Relaxed structures: amorphous Si0.7Sn0.3O2 on 4H-SiC

The learned potential PET-MAD made the insulator by melting and quenching. DFT then relaxed each cell, the stacks only partly.

A periodic stack with two interfaces, and hydrogen caps where the channel is cut (C120H24O84Si145Sn11), relaxed in r2SCAN:
384
Lattice="9.2284 5.328 0 -9.2284 5.328 0 0 0 46.6422" pbc="T T T"
Si 1.528 2.649 0.021
Si -0.001 5.313 0.037
Si 6.182 5.359 0.018
Si -1.54 2.686 0.099
C 0.002 1.739 0.616
C -3.096 1.797 0.625
C 3.128 1.815 0.582
C -4.613 4.427 0.567
C 4.665 4.442 0.635
C 3.081 7.037 0.577
C 0.067 7.091 0.597
C -1.542 9.749 0.648
C 1.53 9.769 0.569
C -1.527 4.447 0.721
C 1.531 4.415 0.652
C -3.034 7.056 0.651
Si -3.088 1.784 2.51
Si 0.003 1.766 2.51
Si 3.093 1.789 2.488
Si -4.612 4.437 2.48
Si 1.535 4.439 2.523
Si 4.625 4.441 2.511
Si -3.076 7.097 2.517
Si 0.002 7.111 2.502
Si 3.076 7.092 2.482
Si -1.539 9.764 2.513
Si 1.532 9.768 2.478
Si -1.539 4.446 2.551
C -1.538 0.888 3.142
C 1.538 0.888 3.142
C -6.152 3.552 3.142
C -3.076 3.552 3.142
C 0 3.552 3.142
C 3.076 3.552 3.142
C 6.152 3.552 3.142
C -4.614 6.216 3.142
C -1.538 6.216 3.142
C 1.538 6.216 3.142
C 4.614 6.216 3.142
C 0 8.88 3.142
Si -1.538 0.888 5.036
Si 1.538 0.888 5.036
Si -6.152 3.552 5.036
Si -3.076 3.552 5.036
Si 0 3.552 5.036
Si 3.076 3.552 5.036
Si 6.152 3.552 5.036
Si -4.614 6.216 5.036
Si -1.538 6.216 5.036
Si 1.538 6.216 5.036
Si 4.614 6.216 5.036
Si 0 8.88 5.036
C -3.076 1.776 5.666
C 0 1.776 5.666
C 3.076 1.776 5.666
C -7.69 4.44 5.666
C -4.614 4.44 5.666
C -1.538 4.44 5.666
C 1.538 4.44 5.666
C 4.614 4.44 5.666
C 7.69 4.44 5.666
C -3.076 7.104 5.666
C 0 7.104 5.666
C 3.076 7.104 5.666
Si -3.076 1.776 7.554
Si 0 1.776 7.554
Si 3.076 1.776 7.554
Si -7.69 4.44 7.554
Si -4.614 4.44 7.554
Si -1.538 4.44 7.554
Si 1.538 4.44 7.554
Si 4.614 4.44 7.554
Si 7.69 4.44 7.554
Si -3.076 7.104 7.554
Si 0 7.104 7.554
Si 3.076 7.104 7.554
C 0 0 8.178
C -4.614 2.664 8.178
C -1.538 2.664 8.178
C 1.538 2.664 8.178
C 4.614 2.664 8.178
C -6.152 5.328 8.178
C -3.076 5.328 8.178
C 0 5.328 8.178
C 3.076 5.328 8.178
C 6.152 5.328 8.178
C -1.538 7.992 8.178
C 1.538 7.992 8.178
Si 0 0 10.071
Si -4.614 2.664 10.071
Si -1.538 2.664 10.071
Si 1.538 2.664 10.071
Si 4.614 2.664 10.071
Si -6.152 5.328 10.071
Si -3.076 5.328 10.071
Si 0 5.328 10.071
Si 3.076 5.328 10.071
Si 6.152 5.328 10.071
Si -1.538 7.992 10.071
Si 1.538 7.992 10.071
C -3.076 1.776 10.702
C 0 1.776 10.702
C 3.076 1.776 10.702
C -7.69 4.44 10.702
C -4.614 4.44 10.702
C -1.538 4.44 10.702
C 1.538 4.44 10.702
C 4.614 4.44 10.702
C 7.69 4.44 10.702
C -3.076 7.104 10.702
C 0 7.104 10.702
C 3.076 7.104 10.702
H -3.076 1.776 11.772
H 0 1.776 11.772
H 3.076 1.776 11.772
H -7.69 4.44 11.772
H -4.614 4.44 11.772
H -1.538 4.44 11.772
H 1.538 4.44 11.772
H 4.614 4.44 11.772
H 7.69 4.44 11.772
H -3.076 7.104 11.772
H 0 7.104 11.772
H 3.076 7.104 11.772
H -3.076 1.776 15.632
H 0 1.776 15.632
H 3.076 1.776 15.632
H -7.69 4.44 15.632
H -4.614 4.44 15.632
H -1.538 4.44 15.632
H 1.538 4.44 15.632
H 4.614 4.44 15.632
H 7.69 4.44 15.632
H -3.076 7.104 15.632
H 0 7.104 15.632
H 3.076 7.104 15.632
C -3.076 1.776 16.702
C 0 1.776 16.702
C 3.076 1.776 16.702
C -7.69 4.44 16.702
C -4.614 4.44 16.702
C -1.538 4.44 16.702
C 1.538 4.44 16.702
C 4.614 4.44 16.702
C 7.69 4.44 16.702
C -3.076 7.104 16.702
C 0 7.104 16.702
C 3.076 7.104 16.702
Si 0 0 17.333
Si -4.614 2.664 17.333
Si -1.538 2.664 17.333
Si 1.538 2.664 17.333
Si 4.614 2.664 17.333
Si -6.152 5.328 17.333
Si -3.076 5.328 17.333
Si 0 5.328 17.333
Si 3.076 5.328 17.333
Si 6.152 5.328 17.333
Si -1.538 7.992 17.333
Si 1.538 7.992 17.333
C 0 0 19.227
C -4.614 2.664 19.227
C -1.538 2.664 19.227
C 1.538 2.664 19.227
C 4.614 2.664 19.227
C -6.152 5.328 19.227
C -3.076 5.328 19.227
C 0 5.328 19.227
C 3.076 5.328 19.227
C 6.152 5.328 19.227
C -1.538 7.992 19.227
C 1.538 7.992 19.227
Si -3.076 1.776 19.85
Si 0 1.776 19.85
Si 3.076 1.776 19.85
Si -7.69 4.44 19.85
Si -4.614 4.44 19.85
Si -1.538 4.44 19.85
Si 1.538 4.44 19.85
Si 4.614 4.44 19.85
Si 7.69 4.44 19.85
Si -3.076 7.104 19.85
Si 0 7.104 19.85
Si 3.076 7.104 19.85
C -3.076 1.776 21.738
C 0 1.776 21.738
C 3.076 1.776 21.738
C -7.69 4.44 21.738
C -4.614 4.44 21.738
C -1.538 4.44 21.738
C 1.538 4.44 21.738
C 4.614 4.44 21.738
C 7.69 4.44 21.738
C -3.076 7.104 21.738
C 0 7.104 21.738
C 3.076 7.104 21.738
Si -1.538 0.888 22.369
Si 1.538 0.888 22.369
Si -6.152 3.552 22.369
Si -3.076 3.552 22.369
Si 0 3.552 22.369
Si 3.076 3.552 22.369
Si 6.152 3.552 22.369
Si -4.614 6.216 22.369
Si -1.538 6.216 22.369
Si 1.538 6.216 22.369
Si 4.614 6.216 22.369
Si 0 8.88 22.369
C -1.538 0.888 24.262
C 1.538 0.888 24.262
C -6.152 3.552 24.262
C -3.076 3.552 24.262
C 0 3.552 24.262
C 3.076 3.552 24.262
C 6.152 3.552 24.262
C -4.614 6.216 24.262
C -1.538 6.216 24.262
C 1.538 6.216 24.262
C 4.614 6.216 24.262
C 0 8.88 24.262
Si -3.08 1.785 24.893
Si 0.003 1.766 24.901
Si 3.077 1.78 24.855
Si -7.69 4.44 24.887
Si -4.613 4.444 24.868
Si -1.532 4.435 24.898
Si 1.541 4.449 24.932
Si 4.614 4.448 24.928
Si 7.681 4.445 24.907
Si -3.086 7.1 24.875
Si -0.002 7.108 24.904
Si 3.071 7.101 24.927
C 3.069 1.793 26.694
C -4.617 4.457 26.728
C -3.115 7.082 26.738
C 0.007 1.738 26.799
C -3.097 1.815 26.763
C -7.68 4.441 26.765
C -1.519 4.417 26.786
C 7.652 4.451 26.803
C -0.02 7.122 26.785
C 3.057 7.104 26.846
C 1.541 4.457 26.869
C 4.615 4.46 26.863
Si -6.139 5.352 27.308
Si -1.524 2.629 27.398
Si -4.64 2.719 27.414
Si 1.539 2.651 27.373
Si 4.598 2.657 27.382
Si -3.071 5.306 27.352
Si -1.607 7.98 27.377
Si 1.513 8.015 27.438
Si -0.003 10.594 27.429
Si -0.021 5.356 27.459
Si 6.14 5.404 27.451
Si 3.086 5.352 27.557
O -1.46 2.402 29.029
O 1.722 2.479 28.999
O 4.376 2.545 29.021
O -4.707 2.899 29.016
O -2.977 5.242 28.992
O -6.043 5.55 28.957
O -1.837 7.884 28.965
O -0.007 10.322 29.048
O -0.078 5.428 29.082
O 6.123 5.712 29.075
O 1.41 8.148 29.072
O 3.17 5.426 29.201
Si -6.17 7.087 29.573
Si -2.321 1.471 30.061
Si 0.575 9.158 30.073
Sn -1.241 6.489 30.279
Sn -3.957 4.16 30.364
Si 3.289 5.362 30.829
O -0.41 8.233 30.987
O -3.003 2.57 31.053
O -7.733 4.632 31.11
O 7.584 5.746 31.131
O -6.278 6.899 31.151
O 4.592 4.491 31.306
O -2.977 6.01 31.322
O 1.915 4.66 31.369
O 3.344 6.802 31.631
O -5.196 4.585 31.776
Si -6.563 5.433 31.856
Sn 6.419 4.45 31.99
O -0.646 5.424 31.985
Si 0.844 5.028 32.551
O -2.419 8.287 33.136
Sn -2.546 6.31 33.242
Si 2.813 6.981 33.182
O -7.044 5.842 33.335
O 1.305 6.409 33.261
O 0.842 3.817 33.616
O 6.228 5.748 33.623
O 2.73 8.564 33.583
O -0.45 1.373 33.743
Sn 1.344 2.055 34.236
O 3.65 5.986 34.154
Si -1.894 1.413 34.34
O -4.202 6.245 34.299
O -2.578 2.841 34.644
O -1.651 5.324 34.673
Si 2.175 9.205 34.982
O 0.633 9.746 35.08
O 3.014 2.339 35.23
Sn 5.04 5.467 35.398
Si -5.247 6.376 35.489
Si -2.211 4.135 35.612
O -6.104 5.001 35.703
O 7.223 5.918 35.817
O 2.171 7.833 35.842
O 5.409 3.751 36.224
O 0.627 1.699 36.359
O -3.486 4.466 36.517
O -0.997 3.7 36.603
Sn 8.933 5.21 36.593
O 4.348 6.518 36.883
O -4.611 6.745 37.053
Si 2.903 7.226 37.114
Si -0.125 2.699 37.475
Si 4.869 3.009 37.566
O 1.849 6.203 37.778
O 3.157 8.53 38.033
O -0.154 9.218 37.972
O 3.477 3.577 38.086
O -0.917 1.457 38.25
Sn -3.939 4.962 38.372
O 0.716 3.44 38.585
O -3.301 8.407 38.776
Sn 2.153 4.685 38.906
O -3.214 3.293 39.107
O -2.614 6.009 39.324
O -5.527 5.022 39.609
Si 2.997 8.879 39.615
Si -0.074 9.094 39.606
Si -1.333 1.162 39.841
O 6.288 6.273 39.965
Si -2.63 7.482 39.973
O -1.075 7.956 40.116
O 1.452 8.814 40.063
O 8.725 5.187 40.245
Si -3.748 2.354 40.295
O 3.864 7.705 40.345
O 2.298 5.473 40.624
O -0.883 2.401 40.787
O -3.422 7.535 41.378
O -3.269 2.766 41.792
Si 2.895 5.366 42.126
Si -1.703 2.646 42.187
O 4.388 4.762 42.17
O -6.142 3.933 42.868
O -1.311 4.054 42.892
O 1.806 4.37 42.861
O 2.899 6.743 42.937
Sn 5.395 3.264 43.001
O 7.165 4.154 43.032
O -1.405 1.328 43.057
Sn -6.957 5.748 43.214
O 3.473 2.464 43.379
Si 3.066 8.021 43.892
Si 7.581 5.365 44.002
Si 2.463 3.571 44.081
Si -1.455 4.378 44.459
O 8.961 5.287 44.937
O 4.379 7.925 44.913
O 1.775 8.012 44.936
O 1.465 2.69 45.012
O -2.791 5.169 44.992
O -6.15 5.436 45.02
O 6.33 5.526 45.046
O -1.352 7.836 45.044
O -3.961 8.136 45.025
O -1.547 2.891 45.134
O 3.12 4.733 45.053
O -0.139 5.142 45.05
Si 4.579 7.976 46.546
Si 3.092 5.217 46.636
Si -3.043 5.305 46.626
Si -6.151 5.366 46.604
Si -4.478 8.029 46.568
Si -1.54 7.984 46.604
Si 1.579 7.993 46.555
Si -0.045 10.623 46.584
